Relaxed point defects in YCuS2 (Pnma)

Each is one defect in a periodic cell, named by the atoms that it adds and removes. Nearby atoms may have rearranged, and its site needn't be the most stable one. Unless it was free, the lattice is the bulk crystal's, which may come from another functional.

P in place of one S atom (Cu16PS31Y16, charge +1, atomic moments summing to 1.6 μB), loosely relaxed in r2SCAN+rVV10:
64
Lattice="0 7.8575 -6.2273 0 -7.8575 -6.2273 -13.3803 0 0" pbc="T T T"
S -12.844 -0.993 -10.924
S -6.155 -0.976 -10.885
S -9.403 0.983 -10.869
S -2.705 0.982 -10.944
Cu -0.572 -2.953 -10.099
Cu -0.601 0.983 -10.097
Y -4.894 -2.945 -9.349
Y -8.485 -0.979 -9.342
Y -4.889 0.983 -9.336
Y -8.485 2.945 -9.342
Cu -12.837 -0.847 -8.557
Cu -12.838 2.812 -8.557
S -10.665 -4.912 -7.761
S -3.986 -4.913 -7.814
S -7.224 -2.947 -7.801
S -0.514 -2.945 -7.772
S -10.687 -0.977 -7.775
S -3.987 -0.987 -7.811
S -7.219 0.983 -7.803
P -0.587 0.982 -7.849
S -10.687 2.941 -7.776
S -3.987 2.953 -7.81
S -7.223 4.912 -7.801
S -0.516 4.911 -7.772
Cu -6.117 -4.913 -6.995
Cu -6.116 -0.987 -6.993
Cu -6.116 2.951 -6.993
Cu -6.116 6.878 -6.995
Y -1.803 -4.898 -6.254
Y -1.802 6.864 -6.255
Y -11.566 -6.876 -6.235
Y -11.565 -2.945 -6.23
Y -1.815 -0.989 -6.211
Y -11.565 0.983 -6.202
Y -1.814 2.954 -6.211
Y -11.565 4.911 -6.23
Cu -7.275 -6.874 -5.465
Cu -7.264 -2.951 -5.463
Cu -7.265 0.984 -5.467
Cu -7.264 4.918 -5.463
S -12.843 -4.899 -4.696
S -6.155 -4.916 -4.658
S -2.703 -2.97 -4.684
S -12.843 -0.983 -4.686
S -6.157 -0.983 -4.66
S -2.707 0.982 -4.671
S -12.843 2.948 -4.686
S -6.157 2.949 -4.659
S -2.702 4.936 -4.686
S -9.395 -2.945 -4.644
S -9.393 0.984 -4.648
S -9.395 4.91 -4.642
Cu -0.572 -2.938 -3.872
Cu -0.569 0.982 -3.87
Y -4.895 -2.946 -3.122
Y -8.481 -0.983 -3.112
Y -4.896 0.983 -3.124
Y -8.481 2.948 -3.112
Cu -12.8 -0.985 -2.354
Cu -12.8 2.951 -2.354
S -3.985 -0.979 -1.586
S -7.221 0.983 -1.572
S -10.664 -0.979 -1.535
S -0.52 0.982 -1.536

P in place of one S atom (Cu16PS31Y16, atomic moments summing to 0.8 μB), loosely relaxed in r2SCAN+rVV10:
64
Lattice="0 7.8575 -6.2273 0 -7.8575 -6.2273 -13.3803 0 0" pbc="T T T"
S -12.835 -0.991 -10.924
S -6.154 -0.978 -10.878
S -9.404 0.983 -10.871
S -2.715 0.983 -10.949
Cu -0.567 -2.939 -10.105
Cu -0.61 0.983 -10.095
Y -4.891 -2.947 -9.345
Y -8.481 -0.979 -9.346
Y -4.89 0.983 -9.332
Y -8.481 2.944 -9.347
Cu -12.846 -0.841 -8.543
Cu -12.846 2.809 -8.541
S -10.657 -4.915 -7.751
S -3.986 -4.911 -7.808
S -0.517 -2.954 -7.769
S -7.227 -2.947 -7.806
S -10.682 -0.978 -7.776
S -3.985 -0.985 -7.807
S -7.224 0.983 -7.807
P -0.602 0.983 -7.84
S -10.682 2.944 -7.776
S -3.985 2.95 -7.808
S -7.228 4.912 -7.806
S -0.515 4.919 -7.769
Cu -6.124 -4.913 -6.995
Cu -6.12 -0.987 -6.996
Cu -6.12 2.95 -6.996
Cu -6.124 6.876 -6.995
Y -1.795 -4.895 -6.25
Y -11.574 -6.875 -6.233
Y -11.576 -2.944 -6.236
Y -1.797 -0.984 -6.217
Y -11.583 0.983 -6.222
Y -1.797 2.95 -6.216
Y -11.576 4.909 -6.236
Y -1.794 6.861 -6.25
Cu -7.269 -6.874 -5.46
Cu -7.261 -2.95 -5.462
Cu -7.266 0.983 -5.464
Cu -7.261 4.916 -5.462
S -12.836 -4.901 -4.698
S -6.154 -4.914 -4.651
S -2.705 -2.964 -4.694
S -12.839 -0.983 -4.687
S -6.156 -0.982 -4.655
S -9.406 0.982 -4.661
S -2.707 0.981 -4.678
S -12.839 2.949 -4.686
S -6.157 2.947 -4.655
S -2.705 4.93 -4.693
S -9.396 -2.945 -4.643
S -9.397 4.91 -4.644
Cu -0.566 -2.952 -3.878
Cu -0.566 0.983 -3.877
Y -4.892 -2.946 -3.118
Y -8.479 -0.976 -3.119
Y -4.897 0.983 -3.113
Y -8.48 2.941 -3.119
Cu -12.789 -0.984 -2.352
Cu -12.788 2.948 -2.351
S -3.987 -0.981 -1.582
S -7.228 0.982 -1.575
S -10.657 -0.978 -1.523
S -0.52 0.983 -1.536
